Relaxed structures from a DFT study of interstitial Al at the Frank partial of vacancy type in Si (Fd-3m)

They can include metastable forms and reference structures, such as a clean host or a free molecule. Learned potentials proposed many of the starting structures, and made any amorphous part.

The defect in the dipole's cell (AlSi616, charge -1), relaxed in r2SCAN:
617
Lattice="21.269 -20.057 -2.2998 19.0102 20.057 1.6686 0 0 15.3992" pbc="T T T"
Si 29.661 -3.258 -0.7
Si 31.874 -7.064 -0.578
Si 34.038 -6.039 -0.597
Si 34.066 -3.643 -0.627
Si 36.294 -2.78 -0.629
Si 29.713 -10.605 -0.452
Si 22.992 -13.4 -0.36
Si 23.022 -11.053 -0.365
Si 25.245 -10.193 -0.395
Si 25.279 -7.845 -0.398
Si 20.74 -7.303 -0.36
Si 27.454 -6.85 -0.436
Si 20.731 -4.995 -0.355
Si 27.548 -4.482 -0.428
Si 22.933 -4.225 -0.37
Si 18.596 -1.136 -0.365
Si 18.441 -17.277 -0.333
Si 20.712 -16.529 -0.343
Si 20.739 -14.181 -0.338
Si 16.19 -13.314 -0.296
Si 16.203 -10.954 -0.291
Si 18.484 -10.34 -0.328
Si 18.5 -8.022 -0.336
Si 14.02 -6.881 -0.291
Si 14.038 -4.547 -0.327
Si 16.344 -4.169 -0.343
Si 22.741 -1.946 -0.291
Si 11.76 -9.714 -0.192
Si 11.73 -7.327 -0.161
Si 24.841 -1.11 -0.246
Si 7.359 -6.054 -0.081
Si 24.818 1.158 -0.145
Si 7.393 -3.638 -0.04
Si 9.663 -2.888 -0.046
Si 2.821 -0.385 0.045
Si 27.088 1.409 -0.011
Si 7.311 0.435 0.132
Si 9.547 -0.35 0.243
Al 28.413 -1.994 1.107
Si 30.768 0.393 1.11
Si 32.993 -0.419 1.224
Si 30.736 -6.343 1.346
Si 30.809 -3.944 1.283
Si 32.946 -2.853 1.298
Si 13.178 -1.367 1.279
Si 39.707 -0.38 1.308
Si 37.463 0.397 1.286
Si 15.456 -1.136 1.436
Si 30.631 2.937 1.402
Si 32.897 3.675 1.373
Si 32.927 6.087 1.412
Si 26.365 -13.271 1.536
Si 26.398 -10.9 1.521
Si 28.573 -9.894 1.479
Si 28.623 -7.514 1.467
Si 24.121 -7.168 1.531
Si 24.109 -4.841 1.545
Si 26.298 -3.864 1.514
Si 15.426 1.129 1.531
Si 28.555 7.358 1.495
Si 28.521 9.743 1.523
Si 21.862 -17.291 1.579
Si 24.118 -16.498 1.571
Si 17.321 -14.121 1.62
Si 24.139 -14.138 1.562
Si 19.597 -13.426 1.592
Si 19.623 -11.088 1.592
Si 21.875 -10.328 1.564
Si 15.112 -10.091 1.643
Si 21.894 -7.996 1.561
Si 15.11 -7.747 1.629
Si 17.4 -7.241 1.593
Si 17.423 -4.943 1.583
Si 19.643 -4.227 1.576
Si 12.967 -3.655 1.597
Si 19.607 -1.921 1.571
Si 21.75 -1.149 1.633
Si 17.534 1.951 1.605
Si 26.265 6.909 1.618
Si 24.079 10.979 1.618
Si 24.094 13.34 1.626
Si 12.838 -10.642 1.716
Si 25.943 -1.549 1.743
Si 21.699 1.151 1.68
Si 17.353 4.23 1.678
Si 23.946 4.188 1.665
Si 12.767 4.426 1.738
Si 26.249 4.577 1.655
Si 19.554 5.006 1.67
Si 12.793 6.805 1.75
Si 19.543 7.313 1.675
Si 14.983 7.814 1.711
Si 21.782 8.039 1.656
Si 15.015 10.174 1.711
Si 21.797 10.358 1.65
Si 17.245 11.046 1.683
Si 17.278 13.398 1.68
Si 19.534 14.186 1.662
Si 19.566 16.536 1.668
Si 21.838 17.289 1.662
Si 8.414 -6.998 1.828
Si 10.659 -6.37 1.789
Si 10.663 -3.952 1.838
Si 23.844 1.916 1.777
Si 10.56 10.595 1.755
Si 3.978 -3.555 1.912
Si 6.248 -2.806 1.902
Si 3.993 2.793 1.945
Si 10.689 3.147 1.932
Si 6.227 3.653 1.935
Si 6.238 6.045 1.908
Si 8.41 7.05 1.874
Si 6.195 -0.394 2.031
Si 27.628 0.233 2.015
Si 3.959 0.401 1.982
Si 10.564 0.68 2.224
Si 29.716 -0.58 2.995
Si 12.603 -0.118 3.146
Si 34.059 -3.641 3.232
Si 29.598 -3.135 3.153
Si 36.29 -2.779 3.226
Si 36.338 -0.386 3.208
Si 34.111 0.417 3.16
Si 31.862 -7.051 3.282
Si 34.034 -6.034 3.255
Si 34.038 2.829 3.278
Si 36.306 3.573 3.269
Si 29.711 -10.605 3.398
Si 25.254 -10.177 3.449
Si 25.291 -7.822 3.446
Si 27.469 -6.814 3.393
Si 27.513 -4.439 3.405
Si 16.451 -1.899 3.382
Si 29.632 4.001 3.358
Si 29.62 6.414 3.403
Si 31.868 7.029 3.354
Si 18.444 -17.273 3.518
Si 20.715 -16.525 3.508
Si 20.743 -14.177 3.512
Si 22.996 -13.393 3.49
Si 23.028 -11.043 3.483
Si 18.485 -10.34 3.523
Si 18.501 -8.021 3.515
Si 20.742 -7.301 3.493
Si 20.735 -4.993 3.498
Si 14.038 -4.546 3.523
Si 16.344 -4.169 3.507
Si 22.939 -4.222 3.488
Si 18.593 -1.136 3.486
Si 18.541 1.165 3.534
Si 14.218 1.586 3.451
Si 25.175 7.775 3.549
Si 25.171 10.118 3.536
Si 27.445 10.672 3.467
Si 16.19 -13.316 3.553
Si 16.203 -10.955 3.56
Si 14.02 -6.879 3.559
Si 22.739 -1.943 3.569
Si 20.684 1.936 3.596
Si 27.325 3.714 3.59
Si 13.967 3.872 3.638
Si 20.649 4.242 3.592
Si 16.157 4.824 3.614
Si 22.867 4.962 3.589
Si 16.151 7.152 3.628
Si 22.886 7.26 3.578
Si 18.379 7.996 3.605
Si 18.398 10.329 3.604
Si 13.872 10.895 3.641
Si 20.653 11.098 3.58
Si 13.905 13.273 3.629
Si 20.681 13.437 3.582
Si 16.133 14.143 3.607
Si 22.958 14.139 3.56
Si 16.16 16.506 3.599
Si 18.417 17.3 3.596
Si 11.76 -9.712 3.659
Si 11.73 -7.325 3.69
Si 24.83 -1.093 3.71
Si 24.843 1.174 3.732
Si 11.656 7.499 3.688
Si 11.694 9.888 3.68
Si 7.359 -6.054 3.769
Si 7.393 -3.637 3.809
Si 9.663 -2.887 3.804
Si 9.541 3.892 3.85
Si 9.553 6.321 3.798
Si 2.821 -0.386 3.895
Si 0.576 0.39 3.873
Si 27.123 1.431 3.929
Si 7.363 2.87 3.864
Si 7.311 0.435 3.981
Si 9.546 -0.349 4.092
Si 30.789 0.418 4.976
Si 30.738 -3.858 5.14
Si 32.918 -2.841 5.145
Si 13.177 -1.367 5.129
Si 33.004 -0.406 5.062
Si 37.474 0.4 5.142
Si 30.71 -6.298 5.192
Si 39.714 -0.38 5.162
Si 30.634 2.936 5.243
Si 32.901 3.669 5.223
Si 28.571 -9.877 5.323
Si 28.614 -7.488 5.31
Si 15.455 -1.137 5.286
Si 32.927 6.084 5.262
Si 28.554 7.368 5.349
Si 21.864 -17.29 5.43
Si 24.12 -16.495 5.421
Si 24.142 -14.133 5.411
Si 19.6 -13.421 5.442
Si 26.367 -13.264 5.385
Si 19.628 -11.083 5.442
Si 26.398 -10.889 5.37
Si 21.883 -10.319 5.413
Si 21.906 -7.985 5.411
Si 17.399 -7.242 5.443
Si 24.136 -7.144 5.381
Si 17.421 -4.944 5.433
Si 24.141 -4.815 5.398
Si 19.641 -4.228 5.427
Si 26.332 -3.865 5.366
Si 12.967 -3.654 5.447
Si 19.599 -1.922 5.424
Si 15.427 1.128 5.38
Si 28.521 9.75 5.378
Si 17.323 -14.119 5.469
Si 15.11 -10.093 5.493
Si 15.109 -7.749 5.479
Si 21.741 -1.153 5.491
Si 21.698 1.15 5.529
Si 17.535 1.95 5.455
Si 17.353 4.23 5.528
Si 23.945 4.197 5.518
Si 26.25 4.586 5.513
Si 19.554 5.006 5.521
Si 26.265 6.917 5.474
Si 19.543 7.313 5.525
Si 21.783 8.038 5.507
Si 21.798 10.357 5.5
Si 17.245 11.046 5.533
Si 24.08 10.979 5.469
Si 24.094 13.34 5.476
Si 17.278 13.398 5.529
Si 19.534 14.186 5.511
Si 19.566 16.536 5.518
Si 21.838 17.288 5.512
Si 12.836 -10.644 5.566
Si 10.658 -6.369 5.639
Si 26.096 -1.577 5.586
Si 23.837 1.927 5.638
Si 12.767 4.426 5.587
Si 12.793 6.804 5.599
Si 14.983 7.813 5.56
Si 15.015 10.174 5.559
Si 10.552 10.601 5.611
Si 8.413 -6.994 5.68
Si 10.663 -3.951 5.688
Si 8.409 7.05 5.724
Si 3.979 -3.554 5.761
Si 6.249 -2.805 5.751
Si 3.959 0.401 5.832
Si 3.993 2.793 5.796
Si 10.687 3.146 5.781
Si 6.226 3.652 5.786
Si 6.236 6.043 5.758
Si 6.196 -0.393 5.881
Si 27.703 0.136 5.877
Si 10.562 0.68 6.074
Si 29.739 -0.652 6.802
Si 12.601 -0.118 6.995
Si 34.11 0.418 7.011
Si 31.854 -7.035 7.12
Si 34.033 -6.036 7.1
Si 34.049 -3.64 7.074
Si 29.593 -3.125 7.065
Si 36.287 -2.782 7.073
Si 36.338 -0.389 7.054
Si 34.039 2.831 7.132
Si 36.307 3.575 7.119
Si 29.711 -10.593 7.242
Si 16.449 -1.9 7.233
Si 29.627 3.99 7.203
Si 29.622 6.405 7.248
Si 31.868 7.026 7.203
Si 22.999 -13.388 7.339
Si 23.032 -11.037 7.334
Si 25.259 -10.167 7.301
Si 25.298 -7.808 7.299
Si 20.744 -7.3 7.341
Si 27.485 -6.799 7.255
Si 20.739 -4.993 7.347
Si 27.527 -4.421 7.271
Si 22.943 -4.221 7.336
Si 18.591 -1.137 7.34
Si 14.217 1.585 7.299
Si 27.444 10.678 7.318
Si 18.445 -17.275 7.367
Si 20.716 -16.524 7.357
Si 20.744 -14.174 7.362
Si 16.187 -13.318 7.402
Si 16.202 -10.956 7.409
Si 18.485 -10.34 7.372
Si 18.503 -8.022 7.364
Si 14.019 -6.881 7.409
Si 14.037 -4.547 7.373
Si 16.344 -4.17 7.358
Si 22.761 -1.941 7.411
Si 18.541 1.164 7.383
Si 20.684 1.934 7.446
Si 27.323 3.681 7.432
Si 20.65 4.241 7.442
Si 22.867 4.964 7.443
Si 22.885 7.262 7.431
Si 25.173 7.777 7.402
Si 25.171 10.121 7.388
Si 20.653 11.098 7.429
Si 20.681 13.437 7.432
Si 22.958 14.14 7.409
Si 16.161 16.504 7.45
Si 18.419 17.301 7.447
Si 11.759 -9.714 7.508
Si 11.729 -7.327 7.539
Si 24.869 -1.117 7.494
Si 13.967 3.871 7.486
Si 16.156 4.824 7.462
Si 16.151 7.151 7.477
Si 11.658 7.498 7.536
Si 18.379 7.997 7.454
Si 11.696 9.888 7.527
Si 18.398 10.33 7.453
Si 13.874 10.894 7.49
Si 13.906 13.272 7.476
Si 16.134 14.141 7.456
Si 7.358 -6.052 7.62
Si 24.839 1.151 7.576
Si 9.555 6.322 7.647
Si 7.393 -3.636 7.66
Si 9.662 -2.887 7.654
Si 2.824 -0.385 7.748
Si 0.58 0.391 7.725
Si 27.115 1.389 7.739
Si 7.364 2.87 7.713
Si 9.543 3.892 7.699
Si 7.311 0.435 7.832
Si 9.546 -0.35 7.943
Si 30.745 0.377 8.789
Si 32.98 -0.416 8.899
Si 30.745 -3.88 8.992
Si 32.924 -2.852 8.999
Si 13.174 -1.367 8.978
Si 39.712 -0.379 9.012
Si 37.468 0.398 8.991
Si 30.722 -6.311 9.054
Si 15.451 -1.137 9.136
Si 30.624 2.917 9.083
Si 32.892 3.664 9.072
Si 32.922 6.081 9.112
Si 26.369 -13.262 9.235
Si 26.4 -10.886 9.221
Si 28.577 -9.881 9.178
Si 28.622 -7.491 9.169
Si 24.135 -7.143 9.234
Si 26.329 -3.861 9.224
Si 15.424 1.128 9.228
Si 28.552 7.361 9.194
Si 28.52 9.746 9.224
Si 21.864 -17.289 9.279
Si 24.121 -16.493 9.271
Si 17.322 -14.12 9.318
Si 24.143 -14.131 9.261
Si 19.599 -13.422 9.291
Si 19.628 -11.083 9.292
Si 21.883 -10.318 9.264
Si 15.11 -10.093 9.342
Si 21.906 -7.985 9.261
Si 15.109 -7.749 9.328
Si 17.4 -7.242 9.292
Si 17.424 -4.944 9.282
Si 24.139 -4.814 9.251
Si 19.645 -4.229 9.276
Si 12.965 -3.655 9.296
Si 19.612 -1.923 9.27
Si 21.757 -1.155 9.334
Si 17.531 1.951 9.302
Si 26.264 6.903 9.319
Si 24.078 10.982 9.319
Si 24.094 13.343 9.327
Si 12.835 -10.644 9.415
Si 26.08 -1.574 9.421
Si 21.698 1.146 9.379
Si 17.352 4.23 9.377
Si 23.947 4.182 9.365
Si 12.768 4.423 9.436
Si 26.252 4.567 9.356
Si 19.553 5.006 9.369
Si 12.795 6.801 9.447
Si 19.542 7.313 9.374
Si 14.984 7.812 9.41
Si 21.781 8.041 9.356
Si 15.016 10.173 9.409
Si 21.797 10.359 9.35
Si 17.246 11.045 9.382
Si 17.278 13.398 9.378
Si 19.535 14.187 9.361
Si 19.569 16.536 9.367
Si 21.841 17.289 9.362
Si 8.413 -6.997 9.528
Si 10.658 -6.37 9.489
Si 10.661 -3.952 9.537
Si 23.84 1.91 9.482
Si 10.557 10.613 9.453
Si 3.979 -3.554 9.612
Si 6.249 -2.804 9.602
Si 3.995 2.796 9.645
Si 10.689 3.146 9.631
Si 6.229 3.657 9.635
Si 6.239 6.05 9.607
Si 8.413 7.058 9.571
Si 6.197 -0.393 9.733
Si 27.691 0.137 9.721
Si 3.962 0.404 9.684
Si 10.564 0.68 9.924
Si 29.727 -0.659 10.656
Si 12.602 -0.118 10.846
Si 34.065 -3.643 10.921
Si 29.607 -3.131 10.91
Si 36.294 -2.782 10.919
Si 36.321 -0.388 10.9
Si 34.084 0.413 10.854
Si 31.867 -7.065 10.969
Si 34.037 -6.039 10.954
Si 34.035 2.827 10.978
Si 36.305 3.573 10.967
Si 29.624 3.985 11.047
Si 29.712 -10.601 11.097
Si 27.489 -6.798 11.109
Si 27.531 -4.419 11.123
Si 16.45 -1.9 11.08
Si 14.219 1.585 11.15
Si 29.62 6.402 11.094
Si 31.866 7.026 11.053
Si 18.442 -17.273 11.217
Si 20.714 -16.524 11.206
Si 20.744 -14.174 11.212
Si 22.999 -13.388 11.19
Si 23.033 -11.036 11.184
Si 18.484 -10.341 11.222
Si 25.262 -10.166 11.154
Si 18.502 -8.022 11.213
Si 25.3 -7.806 11.152
Si 20.743 -7.302 11.191
Si 20.74 -4.995 11.198
Si 14.036 -4.547 11.222
Si 16.343 -4.17 11.205
Si 22.946 -4.224 11.189
Si 18.593 -1.136 11.182
Si 18.535 1.164 11.23
Si 25.172 7.776 11.245
Si 25.171 10.12 11.234
Si 27.444 10.673 11.166
Si 16.187 -13.318 11.251
Si 16.202 -10.957 11.258
Si 14.019 -6.881 11.258
Si 22.764 -1.944 11.264
Si 24.874 -1.122 11.344
Si 20.676 1.934 11.289
Si 27.322 3.672 11.282
Si 13.968 3.871 11.336
Si 20.648 4.241 11.29
Si 16.157 4.823 11.313
Si 22.866 4.962 11.286
Si 16.151 7.151 11.327
Si 22.884 7.26 11.277
Si 18.379 7.996 11.304
Si 18.398 10.329 11.303
Si 13.874 10.893 11.338
Si 20.652 11.099 11.28
Si 13.904 13.272 11.324
Si 20.681 13.437 11.282
Si 16.133 14.141 11.305
Si 22.958 14.14 11.26
Si 16.164 16.505 11.295
Si 18.42 17.301 11.293
Si 11.759 -9.714 11.358
Si 11.729 -7.327 11.388
Si 24.836 1.145 11.428
Si 11.659 7.497 11.382
Si 11.697 9.885 11.37
Si 7.359 -6.054 11.469
Si 7.393 -3.637 11.51
Si 9.662 -2.887 11.504
Si 9.543 3.893 11.549
Si 9.554 6.324 11.495
Si 2.822 -0.385 11.597
Si 0.578 0.392 11.575
Si 27.111 1.38 11.591
Si 7.364 2.871 11.563
Si 7.313 0.436 11.682
Si 9.548 -0.35 11.793
Si 30.728 0.391 12.642
Si 30.808 -3.938 12.774
Si 32.942 -2.85 12.841
Si 13.178 -1.366 12.829
Si 32.965 -0.412 12.756
Si 37.459 0.4 12.837
Si 30.732 -6.351 12.894
Si 39.705 -0.379 12.858
Si 30.625 2.923 12.929
Si 32.894 3.665 12.921
Si 28.574 -9.887 13.031
Si 28.618 -7.503 13.021
Si 15.456 -1.136 12.985
Si 32.923 6.081 12.961
Si 28.552 7.356 13.044
Si 21.862 -17.291 13.128
Si 24.118 -16.496 13.12
Si 24.14 -14.135 13.111
Si 19.597 -13.424 13.141
Si 26.367 -13.267 13.085
Si 19.626 -11.085 13.141
Si 26.398 -10.894 13.074
Si 21.881 -10.322 13.114
Si 21.903 -7.989 13.11
Si 17.398 -7.243 13.141
Si 24.132 -7.151 13.086
Si 17.42 -4.945 13.131
Si 24.144 -4.822 13.104
Si 19.639 -4.229 13.123
Si 26.338 -3.877 13.084
Si 12.967 -3.654 13.146
Si 19.603 -1.923 13.116
Si 15.427 1.129 13.08
Si 28.521 9.743 13.074
Si 17.32 -14.121 13.168
Si 15.109 -10.094 13.191
Si 15.108 -7.75 13.177
Si 21.745 -1.154 13.176
Si 21.683 1.148 13.223
Si 17.535 1.951 13.154
Si 17.353 4.23 13.228
Si 23.944 4.19 13.212
Si 26.249 4.578 13.196
Si 19.554 5.006 13.219
Si 26.262 6.91 13.163
Si 19.543 7.313 13.224
Si 21.782 8.038 13.206
Si 21.797 10.357 13.2
Si 17.245 11.045 13.232
Si 24.079 10.979 13.167
Si 24.094 13.341 13.176
Si 17.278 13.397 13.227
Si 19.534 14.187 13.211
Si 19.567 16.537 13.217
Si 21.839 17.289 13.211
Si 12.835 -10.645 13.264
Si 10.658 -6.37 13.339
Si 26.095 -1.587 13.27
Si 23.819 1.92 13.316
Si 12.768 4.425 13.285
Si 12.794 6.804 13.296
Si 14.983 7.812 13.259
Si 15.015 10.173 13.259
Si 10.56 10.592 13.301
Si 8.414 -6.997 13.378
Si 10.663 -3.952 13.387
Si 8.412 7.052 13.423
Si 3.978 -3.555 13.461
Si 6.249 -2.805 13.452
Si 3.961 0.402 13.532
Si 3.995 2.794 13.495
Si 10.688 3.146 13.48
Si 6.227 3.654 13.485
Si 6.237 6.045 13.457
Si 6.197 -0.393 13.581
Si 27.711 0.117 13.565
Si 10.563 0.68 13.774
Si 29.743 -0.705 14.519
Si 12.603 -0.117 14.696
Si 34.083 0.415 14.709
Si 36.32 -0.387 14.75
Si 34.032 2.832 14.831
Si 36.302 3.572 14.818
Si 16.453 -1.899 14.931
Si 29.626 3.979 14.905
Si 29.623 6.396 14.945
Si 31.868 7.024 14.903
Si 14.218 1.587 15
Si 27.445 10.673 15.015
Si 18.54 1.165 15.084
Si 20.683 1.935 15.145
Si 27.315 3.699 15.124
Si 20.649 4.242 15.141
Si 22.867 4.962 15.138
Si 22.885 7.26 15.128
Si 25.174 7.774 15.096
Si 25.171 10.118 15.084
Si 20.652 11.098 15.129
Si 20.68 13.437 15.131
Si 22.958 14.139 15.109
Si 16.164 16.505 15.146
Si 18.419 17.301 15.144
Si 13.967 3.873 15.187
Si 16.157 4.824 15.162
Si 16.151 7.152 15.178
Si 11.658 7.495 15.234
Si 18.379 7.997 15.154
Si 11.698 9.883 15.224
Si 18.397 10.33 15.153
Si 13.875 10.893 15.189
Si 13.908 13.27 15.176
Si 16.135 14.141 15.155
Si 9.554 6.321 15.347
Si 0.575 0.39 15.421
Si 7.363 2.869 15.413
Si 9.543 3.892 15.399
